Relaxed surfaces of V2Ti4O9 (P-3c1)

Miller indices refer to the conventional cell with roughly a = 5.1 Å, c = 13.7 Å. A slab's termination, or an adsorbate's site, needn't be the most stable one. Unless it was free, the lattice is the bulk crystal's, which may come from another functional.

A (01-12) slab (54 O, 24 Ti and 12 V atoms), relaxed in r2SCAN:
90
Lattice="5.0638 0 0 0 16.4138 0 0 0 24.4936" pbc="T T F"
O 4.174 2.319 7.41
O 3.313 5.095 7.428
O 3.422 10.526 7.41
O 4.283 13.302 7.428
O 4.256 7.812 7.459
O 3.34 16.019 7.459
V 4.963 4.098 7.901
V 2.633 12.305 7.901
Ti 2.709 1.4 7.963
Ti 2.703 6.857 7.957
Ti 4.886 9.606 7.963
Ti 4.892 15.063 7.957
O 0.967 0.204 8.405
O 1.586 2.952 8.404
O 1.565 8.41 8.405
O 0.946 11.159 8.404
O 0.984 5.757 8.487
O 1.548 13.964 8.487
V 5.063 1.854 9.208
Ti 2.515 4.551 9.165
Ti 0.059 7.26 9.231
V 2.533 10.061 9.208
Ti 0.017 12.758 9.165
Ti 2.473 15.467 9.231
O 3.28 0.939 9.742
O 4.248 3.702 9.74
O 3.35 6.428 9.715
O 4.315 9.146 9.742
O 3.348 11.909 9.74
O 4.245 14.635 9.715
O 1.707 4.538 11.029
O 0.825 12.745 11.029
O 0.817 1.824 11.101
O 0.755 7.305 11.081
O 1.715 10.031 11.101
O 1.777 15.512 11.081
Ti 0.012 3.688 11.529
Ti 2.52 11.895 11.529
Ti 2.514 0.964 11.569
V 2.519 6.392 11.576
Ti 0.018 9.171 11.569
V 0.013 14.599 11.576
O 3.502 2.506 12.217
O 4.155 5.275 12.247
O 4.093 10.713 12.217
O 3.441 13.482 12.247
O 3.502 8.044 12.277
O 4.093 16.251 12.277
Ti 0.018 1.38 12.924
V 2.519 4.158 12.918
Ti 2.514 9.586 12.924
V 0.013 12.365 12.918
Ti 0.012 6.862 12.964
Ti 2.52 15.069 12.964
O 1.715 0.52 13.392
O 0.755 3.245 13.413
O 0.817 8.726 13.392
O 1.777 11.452 13.413
O 1.707 6.012 13.465
O 0.825 14.219 13.465
O 4.315 1.405 14.752
O 3.35 4.122 14.779
O 4.248 6.848 14.754
O 3.28 9.611 14.752
O 4.245 12.329 14.778
O 3.348 15.055 14.754
V 2.533 0.49 15.285
Ti 0.059 3.29 15.263
Ti 2.515 5.999 15.329
V 5.063 8.697 15.285
Ti 2.473 11.497 15.263
Ti 0.017 14.206 15.329
O 0.984 4.793 16.007
O 1.548 13 16.007
O 1.565 2.14 16.088
O 1.586 7.598 16.09
O 0.967 10.347 16.088
O 0.946 15.805 16.09
Ti 4.886 0.944 16.531
Ti 2.703 3.694 16.537
Ti 2.709 9.151 16.531
Ti 4.892 11.901 16.537
V 4.963 6.452 16.592
V 2.633 14.659 16.592
O 4.256 2.738 17.034
O 3.34 10.945 17.034
O 3.422 0.025 17.084
O 3.313 5.455 17.066
O 4.174 8.232 17.084
O 4.283 13.662 17.066

A (0001) slab (18 O, 8 Ti and 4 V atoms), relaxed in r2SCAN with the first 12 atoms held:
30
Lattice="5.0638 0 0 -2.5319 4.3854 0 0 0 28.2339" pbc="T T F"
Ti 2.532 1.462 11.581
Ti 0 2.924 12.006
O 1.783 0.087 12.932
O 4.097 1.501 12.932
O 1.715 2.798 12.932
V 0 0 13.947
Ti 2.532 1.462 14.287
O 3.438 0 15.262
O 0.813 1.408 15.262
O -1.719 2.977 15.262
Ti 0 2.924 16.236
V 0 0 16.577
Ti 2.532 1.462 7.787
O -0.777 1.461 8.309
O 1.655 2.981 8.309
O -0.878 4.328 8.309
Ti 0 2.924 9.337
V 0 0 9.536
O 0.817 1.571 10.645
O -1.58 2.892 10.645
O 0.763 4.307 10.645
O -0.852 1.579 17.596
O 1.59 2.858 17.596
O -0.738 4.334 17.596
Ti 2.532 1.462 18.613
Ti 0 2.924 18.906
O 3.259 0.044 19.83
O 0.94 1.541 19.83
O 3.396 2.8 19.83
V 0 0 20.414

A (10-14) slab (72 O, 32 Ti and 16 V atoms, net moment 0.8 μB), relaxed in r2SCAN:
120
Lattice="5.0638 0 0 0 22.3649 0 0 0 25.5818" pbc="T T F"
O 3.415 6.423 7.431
O 1.496 10.192 7.523
O 3.576 21.406 7.54
O 4.455 1.674 8.227
O 0.775 5.251 8.231
O 4.246 9.179 8.202
O 0.614 12.836 8.196
O 4.333 16.46 8.212
O 0.828 20.362 8.213
V 4.994 7.208 8.36
Ti 0.133 10.971 8.473
V 0.085 18.426 8.464
Ti 4.929 22.187 8.494
Ti 0.009 14.701 8.625
Ti 0 3.555 8.66
Ti 2.493 5.881 8.777
Ti 2.583 9.54 8.845
Ti 2.482 20.756 8.868
O 1.841 15.224 9.028
V 2.675 2.06 9.108
O 3.241 4.053 9.095
V 2.39 13.22 9.084
Ti 2.716 16.987 9.067
O 3.272 18.961 9.106
O 1.724 0.277 9.18
O 1.769 7.786 9.195
O 3.342 11.441 9.151
O 0.968 10.481 10.04
O 1.016 2.93 10.11
O 4.036 6.669 10.08
O 4.051 14.1 10.083
O 1.037 17.833 10.094
O 4.098 21.673 10.058
O 1.715 5.72 10.93
O 3.253 9.34 10.889
O 3.358 16.876 10.943
O 1.818 20.558 10.895
O 3.337 1.913 11.003
O 1.705 13.1 10.974
V 2.551 3.838 11.119
Ti 2.526 7.591 11.136
Ti 2.573 11.271 11.111
V 2.503 15.002 11.088
Ti 2.55 18.779 11.117
Ti 2.501 0.087 11.158
Ti 0.001 6.162 11.663
Ti 0.048 17.381 11.717
Ti 0.004 2.484 11.785
V 5.047 9.917 11.756
Ti 5.051 13.647 11.777
V 0.027 21.125 11.776
O 0.811 0.68 11.925
O 4.352 4.393 11.941
O 0.808 8.046 11.902
O 4.256 11.838 11.899
O 0.715 15.56 11.929
O 4.289 19.248 11.919
O 3.489 7.048 12.716
O 1.607 10.748 12.784
O 3.466 14.463 12.818
O 1.598 18.236 12.763
O 3.457 21.951 12.797
O 1.575 3.287 12.866
O 0.712 5.941 13.641
O 4.256 2.288 13.679
O 4.253 9.654 13.656
O 0.775 13.451 13.663
O 4.349 17.139 13.652
O 0.808 20.861 13.683
V 0.016 0.417 13.826
Ti 5.06 7.85 13.796
V 5.036 11.574 13.806
Ti 0.013 19.052 13.805
Ti 5.063 4.173 13.919
Ti 5.016 15.318 13.865
Ti 2.537 2.744 14.446
Ti 2.563 10.248 14.424
V 2.513 6.496 14.463
Ti 2.513 13.92 14.465
V 2.561 17.698 14.494
Ti 2.491 21.429 14.471
O 1.727 8.421 14.579
O 1.705 15.823 14.639
O 3.359 19.599 14.608
O 1.81 0.995 14.693
O 3.349 4.615 14.652
O 3.245 12.142 14.687
O 1.028 3.665 15.502
O 4.048 7.404 15.472
O 0.965 11.026 15.523
O 4.027 14.866 15.488
O 1.013 18.599 15.499
O 4.096 22.218 15.542
O 3.295 2.548 16.387
O 3.339 10.057 16.402
O 1.722 21.258 16.431
O 1.823 6.281 16.487
V 2.389 8.274 16.474
O 1.792 13.738 16.476
Ti 2.347 15.712 16.514
V 2.674 19.479 16.498
O 3.223 17.475 16.554
Ti 2.481 0.794 16.737
Ti 2.582 11.943 16.714
Ti 2.571 4.453 16.805
Ti 0 6.779 16.922
Ti 5.055 17.998 16.956
Ti 0.134 10.512 17.088
V 4.979 14.273 17.118
Ti 4.931 21.729 17.109
V 0.07 3.126 17.222
O 0.818 1.155 17.38
O 4.288 5.083 17.35
O 0.609 8.66 17.355
O 4.236 12.337 17.369
O 0.731 16.239 17.37
O 4.45 19.863 17.385
O 1.488 11.293 18.042
O 3.567 0.142 18.059
O 1.649 3.911 18.151

A (01-13) slab (72 O, 32 Ti and 16 V atoms, net moment 4.8 μB), relaxed in r2SCAN:
120
Lattice="5.0638 0 0 -2.5319 19.1199 0 0 0 27.8807" pbc="T T F"
O 1.626 4.796 7.385
V 2.436 6.606 7.613
O 3.466 8.352 7.747
O 0.814 2.114 7.947
Ti 0.174 3.966 8.102
O 4.14 5.618 8.213
O 2.225 11.562 8.217
Ti 2.458 9.79 8.495
O -0.785 18.535 8.458
Ti 2.363 1.247 8.626
Ti -0.151 7.413 8.726
O 3.502 2.88 8.76
O 0.798 9.146 8.853
O -1.632 15.789 8.992
V 2.635 17.632 9.118
V 2.528 4.66 9.239
O 4.077 0.262 9.365
O 1.649 6.575 9.426
O -0.805 13.112 9.55
Ti -0.162 14.982 9.698
Ti -0.055 1.881 9.779
O 0.949 16.606 9.838
O 0.754 3.848 9.927
Ti 2.602 12.309 9.907
O 3.309 10.254 10.075
O 1.583 13.888 10.327
Ti 0.018 18.319 10.261
O 1.714 1.159 10.433
O -0.817 7.6 10.549
V 0.028 9.511 10.697
V 2.539 15.675 10.835
O 1.019 11.275 10.988
O -1.715 17.598 11
O 3.343 4.967 11.109
Ti 2.499 6.854 11.181
Ti 0.027 12.897 11.387
O -0.747 14.873 11.53
O 4.31 2.274 11.586
O 1.634 8.572 11.6
Ti -0.028 4.204 11.706
O 3.349 12.16 11.916
Ti 2.523 10.312 11.996
O 0.957 5.844 12.086
O 0.812 18.657 12.112
V 2.547 1.463 12.254
V -0.009 7.61 12.468
O 1.57 3.231 12.622
O -0.828 9.538 12.599
O 1.713 16.017 12.7
Ti 2.514 17.924 12.756
Ti 2.53 4.877 13.018
O 0.917 0.501 13.147
O 3.277 6.801 13.1
O 0.758 13.327 13.175
Ti 0.014 15.253 13.303
Ti 0.019 2.213 13.503
O 4.246 4.109 13.575
O 1.695 10.623 13.72
O -0.971 16.902 13.668
V 2.533 12.532 13.815
V -0.001 18.658 14.066
O 3.368 1.447 14.161
O -1.561 14.287 14.213
O 0.818 7.961 14.306
Ti -0.019 9.857 14.377
Ti 2.518 15.937 14.578
O -0.917 11.568 14.733
O 1.773 17.863 14.706
O 1.786 5.269 14.781
Ti 2.534 7.193 14.863
Ti 0.018 13.266 15.125
O 0.819 15.173 15.181
O 0.828 2.532 15.282
O 3.494 8.838 15.258
V 0.009 4.46 15.413
V 2.516 10.607 15.627
O 4.106 6.225 15.794
O 1.72 12.533 15.769
Ti 2.541 1.758 15.884
O -0.817 19.03 15.965
Ti 0.028 7.866 16.174
O 3.429 3.498 16.281
O 0.753 9.796 16.295
O -1.785 16.317 16.351
Ti 2.505 18.293 16.494
Ti 2.565 5.216 16.7
O 1.721 7.103 16.772
O 4.044 0.795 16.892
O -0.817 13.591 16.881
V -0.007 15.515 17.046
V -0.028 2.559 17.184
O 0.817 4.47 17.331
O 3.35 10.911 17.447
Ti 2.514 12.871 17.62
O 0.949 17.302 17.553
O 1.754 1.816 17.806
O -0.754 8.222 17.954
O 1.582 14.584 18.043
Ti -0.07 18.881 17.973
Ti 0.055 10.189 18.102
Ti 2.694 16.207 18.182
O -1.726 18.078 18.331
O 3.415 5.495 18.455
O 0.986 11.808 18.516
V 2.536 7.409 18.642
V -0.103 13.558 18.762
O -0.9 15.401 18.889
O 4.266 2.924 19.028
O 1.562 9.19 19.121
Ti 0.151 4.657 19.155
Ti 2.701 10.823 19.254
Ti 2.606 2.28 19.385
O 3.317 12.655 19.423
O 2.839 0.508 19.664
O 0.923 6.452 19.667
Ti -0.174 8.104 19.779
O -0.814 9.956 19.934
O 1.597 3.718 20.133
V 2.628 5.464 20.268
O 3.437 7.274 20.496

A (11-23) slab (90 O, 40 Ti and 20 V atoms, net moment 0.2 μB), relaxed in r2SCAN:
150
Lattice="8.7707 0 0 4.3854 15.8171 0 0 0 25.6518" pbc="T T F"
V 9.005 4.007 7.745
Ti 10.38 9.233 7.758
Ti 11.87 14.571 7.756
O 10.37 7.425 8.03
O 11.675 12.797 8.133
O 2.927 2.076 8.218
O 8.803 2.156 8.152
O 5.988 12.643 8.239
O 5.8 2.128 8.281
O 4.49 7.361 8.296
O 7.162 7.394 8.277
O 8.635 12.699 8.331
V 4.396 0.687 8.397
O 4.342 4.812 8.385
O 7.193 15.283 8.427
Ti 5.92 5.926 8.47
O 8.791 9.844 8.547
O 5.854 9.975 8.482
Ti 7.312 11.219 8.53
O 4.557 15.314 8.474
Ti 1.534 0.974 8.626
O 7.328 4.529 8.624
O 1.661 4.796 8.614
Ti 3.043 6.21 8.634
O 3.016 10.006 8.563
V 4.432 11.452 8.558
O 10.277 15.084 8.581
Ti 7.201 2.569 9.306
V 4.325 3.029 9.448
V 8.726 7.892 9.409
Ti 5.837 8.338 9.423
Ti 10.109 13.123 9.407
Ti 7.159 13.674 9.368
O 5.877 6.326 10.345
O 7.352 0.978 10.442
O 4.384 1.09 10.355
O 7.293 11.625 10.38
O 1.406 0.989 10.481
O 8.872 6.207 10.531
O 2.845 6.259 10.471
O 4.306 11.533 10.537
O 10.365 11.535 10.479
V 4.368 15.255 10.542
Ti 1.455 4.655 10.553
Ti 2.98 9.97 10.567
O 8.788 14.041 10.641
O 5.971 3.476 10.714
O 8.695 3.494 10.723
Ti 7.33 5.018 10.702
O 7.35 8.722 10.744
O 10.198 8.708 10.747
V 8.79 10.232 10.67
Ti 10.2 15.537 10.672
O 11.525 13.976 10.766
O 2.88 3.408 10.916
O 4.416 8.698 10.863
O 5.886 13.923 10.864
Ti 5.864 12.019 11.636
Ti 2.973 1.496 11.658
V 4.413 6.778 11.677
V 8.761 1.758 11.806
Ti 10.235 7.076 11.83
Ti 11.7 12.366 11.826
O 1.526 5.126 12.547
O 2.898 10.412 12.562
O 4.379 15.633 12.593
O 7.352 15.606 12.646
O 10.166 15.587 12.645
Ti 5.853 3.475 12.67
O 4.461 5.006 12.704
O 7.171 5.032 12.657
Ti 7.295 8.765 12.71
O 5.965 10.345 12.668
O 8.683 10.296 12.715
V 8.754 14.06 12.705
O 4.309 2.3 12.948
V 4.402 9.063 12.947
O 4.473 12.827 12.936
Ti 5.861 14.358 12.942
O 1.6 2.274 12.995
Ti 2.917 3.831 12.982
O 2.99 7.536 13.006
O 5.804 7.518 13.006
O 7.191 12.778 12.983
O 7.245 2.18 13.105
O 8.777 7.49 13.059
O 10.258 12.711 13.089
Ti 7.306 0.23 13.822
V 8.78 5.548 13.846
Ti 10.226 10.757 13.826
V 4.358 0.528 13.974
Ti 5.798 5.81 13.994
Ti 7.292 11.105 14.016
O 5.89 3.898 14.736
O 7.27 9.201 14.788
O 8.74 14.425 14.788
Ti 1.441 2.288 14.95
O 2.8 3.83 14.938
O 8.846 3.812 14.928
O 10.401 9.147 14.886
O 5.806 14.401 14.908
O 11.728 14.415 14.905
Ti 2.956 7.586 14.98
O 4.368 9.083 15.011
V 4.366 12.892 14.982
O 8.669 1.099 15.121
Ti 7.315 2.651 15.099
V 8.788 7.869 15.11
O 8.851 11.59 15.115
Ti 10.176 13.153 15.085
O 5.926 1.047 15.181
O 7.365 6.317 15.17
O 10.189 6.329 15.21
O 11.562 11.589 15.173
O 2.894 0.981 15.307
O 4.387 6.216 15.297
O 5.863 11.499 15.272
V 4.445 4.277 16.204
Ti 3.047 10.001 16.245
Ti 7.319 14.785 16.229
V 4.43 15.231 16.243
Ti 1.57 4.737 16.346
Ti 5.998 9.449 16.283
Ti 5.728 1.096 17.017
O 7.11 2.51 17.037
O 1.443 2.777 17.028
Ti 7.237 6.332 17.026
O 2.879 8.04 17.071
V 8.724 11.671 17.094
Ti 5.844 11.905 17.122
O 10.14 13.118 17.088
O 4.365 13.28 17.105
Ti 2.851 1.38 17.182
O 5.963 7.84 17.224
O 8.599 7.81 17.178
O 7.302 13.148 17.17
O 4.429 2.494 17.267
V 4.374 6.619 17.255
O 4.521 10.424 17.321
O 2.97 5.179 17.371
O 5.844 5.23 17.433
O 7.168 10.48 17.413
O 5.994 15.729 17.374
O 8.666 15.762 17.356
O 8.738 5.15 17.5
O 10.252 10.326 17.518
O 11.557 15.698 17.622
V 8.536 3.299 17.907
Ti 10.057 8.552 17.895
Ti 11.547 13.891 17.894
